Relaxed surfaces of PdSbP (P213)

Miller indices refer to the conventional cell with roughly a = 6.1 Å. A slab's termination, or an adsorbate's site, needn't be the most stable one. Unless it was free, the lattice is the bulk crystal's, which may come from another functional.

A (100) slab with H added as an adsorbate (1 H, 8 P, 8 Pd and 8 Sb atoms), relaxed in RPBE with the first 16 atoms held:
25
Lattice="6.2168 0 0 0 6.2168 0 0 0 25.1072" pbc="T T F"
Sb 2.216 1.114 5.963
P 0.817 4.271 6.398
Pd 6.048 0.136 6.698
Pd 2.93 3.447 7.135
P 3.791 5.705 7.23
Sb 5.41 2.557 7.364
P 2.286 2.037 9.024
Sb 0.78 5.167 9.033
Pd 3.243 6.105 9.619
Pd 0.072 2.705 9.942
Sb 3.788 3.568 10.433
P 5.458 0.475 10.461
P 0.758 3.583 12.147
Sb 2.429 0.46 12.174
Pd 6.145 5.813 12.666
Pd 2.974 2.996 12.988
Sb 5.469 2.108 13.504
P 3.906 5.152 13.6
Sb 0.802 5.35 15.246
P 2.452 2.282 15.352
Pd 3.287 0.02 15.701
Pd 0.141 2.886 15.927
P 5.455 0.758 16.466
Sb 3.965 3.846 16.726
H 5.704 0.457 17.847

A (100) slab (8 P, 8 Pd and 8 Sb atoms), relaxed in RPBE with the first 16 atoms held:
24
Lattice="6.2168 0 0 0 6.2168 0 0 0 25.1072" pbc="T T F"
Sb 2.216 1.114 5.963
P 0.817 4.271 6.398
Pd 6.048 0.136 6.698
Pd 2.93 3.447 7.135
P 3.791 5.705 7.23
Sb 5.41 2.557 7.364
P 2.286 2.037 9.024
Sb 0.78 5.167 9.033
Pd 3.243 6.105 9.619
Pd 0.072 2.705 9.942
Sb 3.788 3.568 10.433
P 5.458 0.475 10.461
P 0.758 3.583 12.147
Sb 2.429 0.46 12.174
Pd 6.145 5.813 12.666
Pd 2.974 2.996 12.988
Sb 5.437 2.059 13.574
P 3.925 5.149 13.587
Sb 0.809 5.658 15.244
P 2.434 2.592 15.385
Pd 3.29 0.329 15.485
Pd 0.174 3.238 15.915
P 5.403 1.158 16.21
Sb 4.003 4.212 16.663

A (100) slab with CO added as an adsorbate (1 C, 1 O, 8 P, 8 Pd and 8 Sb atoms), relaxed in RPBE with the first 16 atoms held:
26
Lattice="6.2168 0 0 0 6.2168 0 0 0 25.1072" pbc="T T F"
Sb 2.216 1.114 5.963
P 0.817 4.271 6.398
Pd 6.048 0.136 6.698
Pd 2.93 3.447 7.135
P 3.791 5.705 7.23
Sb 5.41 2.557 7.364
P 2.286 2.037 9.024
Sb 0.78 5.167 9.033
Pd 3.243 6.105 9.619
Pd 0.072 2.705 9.942
Sb 3.788 3.568 10.433
P 5.458 0.475 10.461
P 0.758 3.583 12.147
Sb 2.429 0.46 12.174
Pd 6.145 5.813 12.666
Pd 2.974 2.996 12.988
Sb 5.395 2.029 13.467
P 4.035 5.079 13.488
Sb 0.872 6.012 15.346
P 2.291 3.049 15.432
Pd 3.181 0.974 15.929
P 5.434 1.7 16.023
Sb 4.073 4.768 16.128
Pd 0.28 3.748 16.658
C 0.754 3.977 18.589
O 1.015 4.092 19.705

A (100) slab with CO added as an adsorbate (1 C, 1 O, 8 P, 8 Pd and 8 Sb atoms), relaxed in RPBE with the first 16 atoms held:
26
Lattice="6.2168 0 0 0 6.2168 0 0 0 25.1072" pbc="T T F"
Sb 2.216 1.114 5.963
P 0.817 4.271 6.398
Pd 6.048 0.136 6.698
Pd 2.93 3.447 7.135
P 3.791 5.705 7.23
Sb 5.41 2.557 7.364
P 2.286 2.037 9.024
Sb 0.78 5.167 9.033
Pd 3.243 6.105 9.619
Pd 0.072 2.705 9.942
Sb 3.788 3.568 10.433
P 5.458 0.475 10.461
P 0.758 3.583 12.147
Sb 2.429 0.46 12.174
Pd 6.145 5.813 12.666
Pd 2.974 2.996 12.988
Sb 5.437 2.058 13.572
P 3.926 5.148 13.586
Sb 0.805 5.66 15.243
P 2.43 2.592 15.381
Pd 3.287 0.33 15.481
Pd 0.169 3.238 15.91
P 5.399 1.157 16.214
Sb 4 4.213 16.655
C 4.029 3.497 21.12
O 4.127 4.388 21.824

A (100) slab with CO added as an adsorbate (1 C, 1 O, 8 P, 8 Pd and 8 Sb atoms), relaxed in RPBE with the first 16 atoms held:
26
Lattice="6.2168 0 0 0 6.2168 0 0 0 25.1072" pbc="T T F"
Sb 2.216 1.114 5.963
P 0.817 4.271 6.398
Pd 6.048 0.136 6.698
Pd 2.93 3.447 7.135
P 3.791 5.705 7.23
Sb 5.41 2.557 7.364
P 2.286 2.037 9.024
Sb 0.78 5.167 9.033
Pd 3.243 6.105 9.619
Pd 0.072 2.705 9.942
Sb 3.788 3.568 10.433
P 5.458 0.475 10.461
P 0.758 3.583 12.147
Sb 2.429 0.46 12.174
Pd 6.145 5.813 12.666
Pd 2.974 2.996 12.988
Sb 5.473 2.102 13.543
P 3.919 5.159 13.589
P 2.513 2.18 15.304
Sb 0.85 5.218 15.26
Pd 3.338 6.113 15.745
Pd 0.213 2.774 15.975
P 5.477 0.655 16.621
Sb 3.974 3.709 16.766
C 5.972 0.14 18.183
O 0.048 6.164 19.3
